Relaxed structures from a DFT study of CH3C(CH)CH2 adsorbed on Al-terminated RuAl(100)

They can include metastable forms and reference structures, such as a clean host or a free molecule. Learned potentials proposed many of the starting structures, and made any amorphous part.

A slab (Al48C4H6Ru36), relaxed in rev-vdW-DF2 with the first 48 atoms held:
94
Lattice="10.7907 0 0 -4.1503 9.9606 0 0 0 27.5" pbc="T T F"
Al 0 0 6
Al 4.15 0.83 6
Al 8.3 1.66 6
Al 1.66 2.49 6
Al 5.81 3.32 6
Al -0.83 4.15 6
Al 3.32 4.98 6
Al 7.471 5.81 6
Al 0.83 6.64 6
Al 4.98 7.471 6
Al -1.66 8.3 6
Al 2.49 9.131 6
Ru 2.075 0.415 7.496
Ru 6.225 1.245 7.496
Ru -0.415 2.075 7.496
Ru 3.735 2.905 7.496
Ru 7.886 3.735 7.496
Ru 1.245 4.565 7.496
Ru 5.395 5.395 7.496
Ru -1.245 6.225 7.496
Ru 2.905 7.056 7.496
Ru 7.055 7.886 7.496
Ru 0.415 8.716 7.496
Ru 4.565 9.546 7.496
Al 0 0 8.993
Al 4.15 0.83 8.993
Al 8.3 1.66 8.993
Al 1.66 2.49 8.993
Al 5.81 3.32 8.993
Al -0.83 4.15 8.993
Al 3.32 4.98 8.993
Al 7.471 5.81 8.993
Al 0.83 6.64 8.993
Al 4.98 7.471 8.993
Al -1.66 8.3 8.993
Al 2.49 9.131 8.993
Ru 2.075 0.415 10.489
Ru 6.225 1.245 10.489
Ru -0.415 2.075 10.489
Ru 3.735 2.905 10.489
Ru 7.886 3.735 10.489
Ru 1.245 4.565 10.489
Ru 5.395 5.395 10.489
Ru -1.245 6.225 10.489
Ru 2.905 7.056 10.489
Ru 7.055 7.886 10.489
Ru 0.415 8.716 10.489
Ru 4.565 9.546 10.489
Al 0.013 0.009 12.002
Al 4.118 0.842 11.981
Al 8.342 1.656 11.979
Al 1.653 2.474 11.997
Al 5.791 3.354 11.954
Al -0.823 4.137 11.972
Al 3.318 4.971 11.984
Al 7.469 5.806 11.965
Al 0.841 6.628 11.963
Al 4.973 7.489 11.979
Al -1.683 8.313 11.968
Al 2.513 9.105 11.973
Ru 6.238 1.259 13.377
Ru 0.407 8.724 13.449
Ru 7.891 3.713 13.517
Ru 1.244 4.559 13.529
Ru 5.389 5.414 13.516
Ru -1.247 6.22 13.508
Ru 7.055 7.881 13.528
Ru 2.135 0.42 13.62
Ru -0.442 2.065 13.578
Ru 3.739 2.864 13.59
Ru 2.899 7.067 13.558
Ru 4.537 9.57 13.583
Al 5.821 3.312 14.731
Al 1.64 2.491 14.832
Al -0.839 4.148 14.801
Al 3.323 4.974 14.792
Al 7.469 5.787 14.783
Al 0.818 6.663 14.77
Al 4.973 7.493 14.806
Al -1.636 8.285 14.791
Al -4.145 9.953 14.806
Al 2.417 9.185 14.859
Al 4.347 0.798 15.045
Al 8.207 1.648 15.019
C 5.445 0.067 16.648
C 7.481 1.574 16.992
H 6.881 2.498 17.051
H 0.847 9.114 17.079
C 6.672 0.371 17.246
H 8.317 1.663 17.704
H 4.212 9.183 17.956
H 2.632 8.38 18.218
C 3.151 9.348 18.209
H 3.135 9.766 19.23

A slab (Al48C4H6Ru36), relaxed in rev-vdW-DF2 with the first 48 atoms held:
94
Lattice="10.7907 0 0 -4.1503 9.9606 0 0 0 27.5" pbc="T T F"
Al 0 0 6
Al 4.15 0.83 6
Al 8.3 1.66 6
Al 1.66 2.49 6
Al 5.81 3.32 6
Al -0.83 4.15 6
Al 3.32 4.98 6
Al 7.471 5.81 6
Al 0.83 6.64 6
Al 4.98 7.471 6
Al -1.66 8.3 6
Al 2.49 9.131 6
Ru 2.075 0.415 7.496
Ru 6.225 1.245 7.496
Ru -0.415 2.075 7.496
Ru 3.735 2.905 7.496
Ru 7.886 3.735 7.496
Ru 1.245 4.565 7.496
Ru 5.395 5.395 7.496
Ru -1.245 6.225 7.496
Ru 2.905 7.056 7.496
Ru 7.055 7.886 7.496
Ru 0.415 8.716 7.496
Ru 4.565 9.546 7.496
Al 0 0 8.993
Al 4.15 0.83 8.993
Al 8.3 1.66 8.993
Al 1.66 2.49 8.993
Al 5.81 3.32 8.993
Al -0.83 4.15 8.993
Al 3.32 4.98 8.993
Al 7.471 5.81 8.993
Al 0.83 6.64 8.993
Al 4.98 7.471 8.993
Al -1.66 8.3 8.993
Al 2.49 9.131 8.993
Ru 2.075 0.415 10.489
Ru 6.225 1.245 10.489
Ru -0.415 2.075 10.489
Ru 3.735 2.905 10.489
Ru 7.886 3.735 10.489
Ru 1.245 4.565 10.489
Ru 5.395 5.395 10.489
Ru -1.245 6.225 10.489
Ru 2.905 7.056 10.489
Ru 7.055 7.886 10.489
Ru 0.415 8.716 10.489
Ru 4.565 9.546 10.489
Al 0.001 0.011 11.972
Al 4.15 0.822 11.977
Al 8.303 1.667 11.973
Al 1.666 2.483 11.97
Al 5.82 3.326 11.977
Al -0.848 4.149 11.985
Al 3.324 4.975 11.973
Al 7.475 5.809 11.982
Al 0.824 6.651 11.987
Al 4.978 7.465 11.97
Al -1.657 8.291 11.979
Al 2.483 9.132 11.969
Ru 2.077 0.41 13.527
Ru 6.227 1.245 13.519
Ru -0.416 2.104 13.539
Ru 3.747 2.907 13.542
Ru 1.215 4.572 13.473
Ru 5.385 5.393 13.541
Ru -1.21 6.205 13.542
Ru 2.886 7.051 13.507
Ru 7.045 7.893 13.526
Ru 4.565 9.549 13.518
Ru 7.911 3.742 13.551
Ru 0.42 8.689 13.55
Al -0.002 0.024 14.789
Al 4.154 0.81 14.793
Al 8.303 1.665 14.796
Al 1.66 2.517 14.773
Al 5.836 3.324 14.801
Al 3.252 4.989 14.8
Al 7.49 5.82 14.78
Al 4.95 7.466 14.787
Al -1.657 8.271 14.792
Al 2.491 9.12 14.79
Al -0.799 4.165 15.071
Al 0.84 6.619 15.059
C 1.189 6.103 16.938
C -0.654 4.397 17.089
H -1.52 5.056 17.299
H 2.047 6.553 17.467
H -0.853 3.455 17.631
C 0.597 5.056 17.587
H 1.412 3.398 18.698
C 1.179 4.468 18.848
H 2.1 4.983 19.158
H 0.452 4.507 19.677

A slab (Al48C4H6Ru36), relaxed in rev-vdW-DF2 with the first 48 atoms held:
94
Lattice="10.7907 0 0 -4.1503 9.9606 0 0 0 27.5" pbc="T T F"
Al 0 0 6
Al 4.15 0.83 6
Al 8.3 1.66 6
Al 1.66 2.49 6
Al 5.81 3.32 6
Al -0.83 4.15 6
Al 3.32 4.98 6
Al 7.471 5.81 6
Al 0.83 6.64 6
Al 4.98 7.471 6
Al -1.66 8.3 6
Al 2.49 9.131 6
Ru 2.075 0.415 7.496
Ru 6.225 1.245 7.496
Ru -0.415 2.075 7.496
Ru 3.735 2.905 7.496
Ru 7.886 3.735 7.496
Ru 1.245 4.565 7.496
Ru 5.395 5.395 7.496
Ru -1.245 6.225 7.496
Ru 2.905 7.056 7.496
Ru 7.055 7.886 7.496
Ru 0.415 8.716 7.496
Ru 4.565 9.546 7.496
Al 0 0 8.993
Al 4.15 0.83 8.993
Al 8.3 1.66 8.993
Al 1.66 2.49 8.993
Al 5.81 3.32 8.993
Al -0.83 4.15 8.993
Al 3.32 4.98 8.993
Al 7.471 5.81 8.993
Al 0.83 6.64 8.993
Al 4.98 7.471 8.993
Al -1.66 8.3 8.993
Al 2.49 9.131 8.993
Ru 2.075 0.415 10.489
Ru 6.225 1.245 10.489
Ru -0.415 2.075 10.489
Ru 3.735 2.905 10.489
Ru 7.886 3.735 10.489
Ru 1.245 4.565 10.489
Ru 5.395 5.395 10.489
Ru -1.245 6.225 10.489
Ru 2.905 7.056 10.489
Ru 7.055 7.886 10.489
Ru 0.415 8.716 10.489
Ru 4.565 9.546 10.489
Al 4.142 0.836 11.967
Al 8.31 1.654 11.974
Al 1.664 2.492 11.978
Al 5.792 3.323 11.985
Al -0.815 4.146 11.966
Al 3.334 4.98 11.98
Al 7.461 5.836 11.982
Al 0.821 6.636 11.971
Al 4.984 7.469 11.987
Al -1.667 8.296 11.973
Al 2.498 9.13 11.969
Al 6.637 9.949 11.98
Ru 7.871 3.764 13.447
Ru 2.075 0.413 13.52
Ru 6.222 1.258 13.489
Ru 1.254 4.566 13.523
Ru -1.271 6.214 13.538
Ru 2.897 7.06 13.525
Ru 0.412 8.714 13.516
Ru -0.42 2.063 13.552
Ru 3.759 2.909 13.555
Ru 5.432 5.367 13.556
Ru 7.059 7.86 13.558
Ru 4.562 9.564 13.554
Al 4.163 0.832 14.787
Al 8.245 1.743 14.823
Al 1.674 2.494 14.793
Al -0.85 4.142 14.765
Al 3.348 4.988 14.796
Al 0.81 6.631 14.787
Al 4.977 7.452 14.784
Al -1.662 8.298 14.796
Al 2.481 9.159 14.786
Al 6.648 9.937 14.808
Al 5.835 3.296 15.04
Al 7.478 5.775 15.059
C 6.653 3.064 16.839
C 7.348 5.457 17.085
H 6.686 2.06 17.299
H 6.338 5.863 17.278
C 7.407 4.023 17.471
H 8.066 6.071 17.654
H -1.37 3.971 18.226
C 8.403 3.671 18.544
H 8.416 2.594 18.763
H 8.203 4.227 19.476

A slab (Al48C4H6Ru36), relaxed in rev-vdW-DF2 with the first 48 atoms held:
94
Lattice="10.7907 0 0 -4.1503 9.9606 0 0 0 27.5" pbc="T T F"
Al 0 0 6
Al 4.15 0.83 6
Al 8.3 1.66 6
Al 1.66 2.49 6
Al 5.81 3.32 6
Al -0.83 4.15 6
Al 3.32 4.98 6
Al 7.471 5.81 6
Al 0.83 6.64 6
Al 4.98 7.471 6
Al -1.66 8.3 6
Al 2.49 9.131 6
Ru 2.075 0.415 7.496
Ru 6.225 1.245 7.496
Ru -0.415 2.075 7.496
Ru 3.735 2.905 7.496
Ru 7.886 3.735 7.496
Ru 1.245 4.565 7.496
Ru 5.395 5.395 7.496
Ru -1.245 6.225 7.496
Ru 2.905 7.056 7.496
Ru 7.055 7.886 7.496
Ru 0.415 8.716 7.496
Ru 4.565 9.546 7.496
Al 0 0 8.993
Al 4.15 0.83 8.993
Al 8.3 1.66 8.993
Al 1.66 2.49 8.993
Al 5.81 3.32 8.993
Al -0.83 4.15 8.993
Al 3.32 4.98 8.993
Al 7.471 5.81 8.993
Al 0.83 6.64 8.993
Al 4.98 7.471 8.993
Al -1.66 8.3 8.993
Al 2.49 9.131 8.993
Ru 2.075 0.415 10.489
Ru 6.225 1.245 10.489
Ru -0.415 2.075 10.489
Ru 3.735 2.905 10.489
Ru 7.886 3.735 10.489
Ru 1.245 4.565 10.489
Ru 5.395 5.395 10.489
Ru -1.245 6.225 10.489
Ru 2.905 7.056 10.489
Ru 7.055 7.886 10.489
Ru 0.415 8.716 10.489
Ru 4.565 9.546 10.489
Al 0.006 0.017 11.994
Al 4.159 0.839 11.977
Al 8.308 1.674 11.981
Al 1.644 2.479 12.001
Al 5.803 3.316 11.984
Al -0.836 4.128 12.004
Al 3.323 4.97 11.969
Al 7.47 5.809 11.97
Al 0.825 6.641 11.963
Al 4.984 7.463 11.958
Al -1.659 8.303 11.972
Al 2.482 9.137 11.961
Ru 2.075 0.431 13.521
Ru 6.237 1.249 13.545
Ru 7.895 3.743 13.542
Ru 1.236 4.552 13.487
Ru 5.386 5.4 13.525
Ru -1.242 6.219 13.516
Ru 2.904 7.056 13.5
Ru 7.053 7.886 13.516
Ru 0.427 8.717 13.524
Ru 4.56 9.544 13.467
Ru -0.432 2.063 13.57
Ru 3.711 2.901 13.555
Al 4.136 0.827 14.8
Al 8.322 1.673 14.847
Al 5.812 3.329 14.792
Al 3.286 4.983 14.786
Al 7.475 5.814 14.788
Al 0.833 6.617 14.77
Al 4.973 7.493 14.777
Al -1.656 8.305 14.775
Al 2.522 9.132 14.788
Al 6.669 9.879 14.905
Al 1.636 2.519 15.027
Al -0.818 4.198 15.022
C -0.489 1.504 15.918
H 9.34 1.312 16.529
C 0.44 2.437 16.692
C -0.275 3.78 16.902
H 0.383 4.547 17.355
H -1.132 3.637 17.598
H 1.441 0.84 17.817
C 0.929 1.803 17.991
H 1.63 2.473 18.517
H 0.081 1.609 18.68
